Relaxed structures: Fm-3m ZrB12(100) on I4/mmm TiAl3(112)

1 cell of ZrB12(100) on 1 of TiAl3(112), with [01-1] along [11-1]; the film is strained by +3.3% and −3.2% in the plane and +0.2% along its normal. The learned potential PET-MAD placed the film on the substrate, for up to three pairs of terminations. DFT then relaxed up to 6 Å on each side of the interface, with the rest of the substrate held and the rest of the film rigid, and the same atoms of each slab alone.

The interface (18 Al, 36 B, 6 Ti and 3 Zr atoms), relaxed in r2SCAN+rVV10:
63
Lattice="5.0545 0 0 0 5.3961 0 0 0 38.4" pbc="T T F"
Al 2.72 0.004 7.636
Al 0.319 1.389 7.689
Ti 2.913 2.7 7.743
Al 0.317 4.015 7.691
Ti 4.329 0.001 9.933
Al 1.809 1.349 9.961
Al 4.361 2.699 9.996
Al 1.81 4.047 9.961
Al 0.734 0 12.242
Al 3.261 1.349 12.242
Ti 0.734 2.698 12.242
Al 3.261 4.047 12.242
Ti 2.174 0 14.524
Al 4.701 1.349 14.524
Al 2.174 2.698 14.524
Al 4.701 4.047 14.524
Al 3.584 0.021 16.772
Al 1.077 1.356 16.778
Al 1.104 4.041 16.798
Ti 3.628 2.728 16.887
Al 2.561 1.328 18.994
Ti 5.028 5.307 18.994
Al 2.546 4.079 19.212
Al 0.019 2.568 19.254
B 3.838 0.629 20.687
B 0.863 3.944 20.71
B 4.25 4.275 21.022
B 0.381 0.16 21.175
B 2.967 1.541 21.848
B 1.633 2.933 21.874
B 3.314 3.261 22.055
B 1.297 1.195 22.184
B 2.403 0.419 23.299
B 4.011 2.201 23.287
B 0.6 2.317 23.306
B 2.331 4.048 23.286
Zr 4.849 4.901 23.533
B 1.463 1.337 24.532
B 1.443 3.172 24.544
B 3.213 1.318 24.558
B 3.174 3.121 24.583
B 3.989 0.448 25.767
B 0.668 0.455 25.767
B 0.671 4.037 25.765
B 3.992 4.032 25.765
B 4.878 1.406 27.001
B 4.862 3.146 27.044
B 1.5 4.915 27.026
B 3.139 4.888 27.014
Zr 2.331 2.3 27.06
B 3.971 0.483 28.192
B 0.666 0.492 28.253
B 3.971 4.049 28.331
B 0.664 4.064 28.332
B 3.154 1.39 29.356
B 1.431 1.356 29.528
B 3.233 3.192 29.648
B 1.366 3.264 29.687
Zr 4.862 5.072 30.394
B 2.381 4.41 30.522
B 0.413 2.145 30.641
B 2.513 0.68 30.802
B 3.832 1.921 30.851

The strained slab of Fm-3m ZrB12(100) alone (36 B and 3 Zr atoms), relaxed in r2SCAN+rVV10:
39
Lattice="5.0545 0 0 0 5.3961 0 0 0 23.04" pbc="T T F"
B 0.422 0.133 6.639
B 3.903 0.572 6.634
B 0.764 3.954 6.648
B 4.245 4.396 6.634
B 2.994 1.609 7.459
B 1.674 2.918 7.468
B 1.326 1.211 7.645
B 3.346 3.31 7.634
B 2.366 0.45 8.861
B 4.037 2.233 8.867
B 0.629 2.279 8.872
B 2.334 4.079 8.862
Zr 4.867 4.94 9.157
B 3.232 1.33 10.123
B 1.443 3.194 10.113
B 1.498 1.377 10.169
B 3.181 3.14 10.169
B 0.675 0.472 11.347
B 3.996 0.465 11.347
B 3.999 4.049 11.345
B 0.678 4.054 11.344
B 4.885 1.423 12.58
Zr 2.338 2.317 12.64
B 4.87 3.163 12.624
B 1.507 4.932 12.605
B 3.146 4.905 12.593
B 0.673 0.509 13.833
B 3.978 0.5 13.772
B 0.671 4.081 13.912
B 3.978 4.066 13.911
B 3.161 1.407 14.935
B 1.438 1.373 15.107
B 3.24 3.209 15.228
B 1.373 3.281 15.267
Zr 4.869 5.089 15.974
B 2.388 4.427 16.102
B 0.42 2.162 16.221
B 2.52 0.697 16.382
B 3.839 1.938 16.431

The interface (18 Al, 36 B, 6 Ti and 3 Zr atoms), relaxed in r2SCAN+rVV10:
63
Lattice="5.0545 0 0 0 5.3961 0 0 0 38.4" pbc="T T F"
Al 2.72 0.004 7.618
Al 0.319 1.389 7.672
Ti 2.913 2.7 7.726
Al 0.317 4.015 7.673
Ti 4.329 0.001 9.915
Al 1.809 1.349 9.943
Al 1.81 4.047 9.943
Al 4.361 2.699 9.978
Al 0.734 0 12.225
Al 3.261 1.349 12.225
Ti 0.734 2.698 12.225
Al 3.261 4.047 12.225
Ti 2.174 0 14.506
Al 4.701 1.349 14.506
Al 2.174 2.698 14.506
Al 4.701 4.047 14.506
Al 1.127 1.343 16.764
Ti 3.608 2.697 16.778
Al 1.117 4.04 16.765
Al 3.649 5.395 16.791
Al 0.025 2.639 18.94
Al 2.613 1.296 19.126
Al 2.612 4.042 19.054
Ti 0.079 5.351 19.186
B 3.9 1.824 20.998
B 3.979 3.755 21.018
B 1.844 5.28 21.011
B 0.178 5.115 21.271
Zr 1.196 2.699 21.425
B 2.774 0.937 22.171
B 2.77 4.448 22.265
B 4.546 0.894 22.391
B 4.492 4.445 22.557
B 2.057 1.75 23.526
B 0.296 1.739 23.617
B 2.053 3.575 23.576
B 0.286 3.559 23.703
B 1.244 0.842 24.848
B 2.886 2.623 24.845
B 4.521 2.603 24.901
B 1.249 4.484 24.874
Zr 3.744 5.386 24.951
B 0.343 1.736 26.137
B 2.075 1.735 26.137
B 0.339 3.552 26.133
B 2.073 3.552 26.134
B 4.591 0.84 27.338
B 2.857 0.861 27.349
B 2.881 4.448 27.335
B 4.615 4.424 27.35
Zr 1.207 2.645 28.366
B 3.707 1.762 28.617
B 3.758 3.525 28.614
B 0.384 5.31 28.615
B 2.034 5.374 28.616
B 4.745 1 29.827
B 2.723 4.285 29.832
B 3.081 0.594 30.035
B 4.388 4.696 30.033
B 0.592 2.083 30.808
B 1.823 3.204 30.807
B 2.16 1.609 30.875
B 0.249 3.676 30.872

The strained slab of Fm-3m ZrB12(100) alone (36 B and 3 Zr atoms), relaxed in r2SCAN+rVV10:
39
Lattice="5.0545 0 0 0 5.3961 0 0 0 23.04" pbc="T T F"
B 0.154 0.229 6.588
B 3.881 1.495 6.639
B 1.797 0.036 6.807
B 3.755 3.203 6.877
Zr 1.156 2.494 7.022
B 2.744 4.294 7.739
B 4.6 4.365 7.786
B 2.815 0.806 7.91
B 4.516 0.741 8.081
B 0.304 3.524 9.1
B 2.05 3.522 9.105
B 0.293 1.687 9.212
B 2.042 1.699 9.157
B 1.212 0.787 10.435
B 2.882 2.658 10.404
B 4.525 2.678 10.419
B 1.194 4.425 10.393
Zr 3.724 5.325 10.55
B 0.322 1.725 11.696
B 2.054 1.724 11.695
B 0.318 3.54 11.692
B 2.053 3.54 11.693
B 2.836 0.85 12.908
B 4.57 0.829 12.897
B 2.86 4.436 12.894
B 4.595 4.413 12.909
Zr 1.187 2.633 13.925
B 3.687 1.751 14.176
B 3.737 3.514 14.173
B 0.364 5.298 14.174
B 2.014 5.362 14.175
B 4.724 0.989 15.386
B 2.703 4.274 15.391
B 3.061 0.583 15.594
B 4.367 4.684 15.592
B 2.14 1.598 16.434
B 0.571 2.071 16.367
B 1.803 3.193 16.366
B 0.228 3.665 16.431
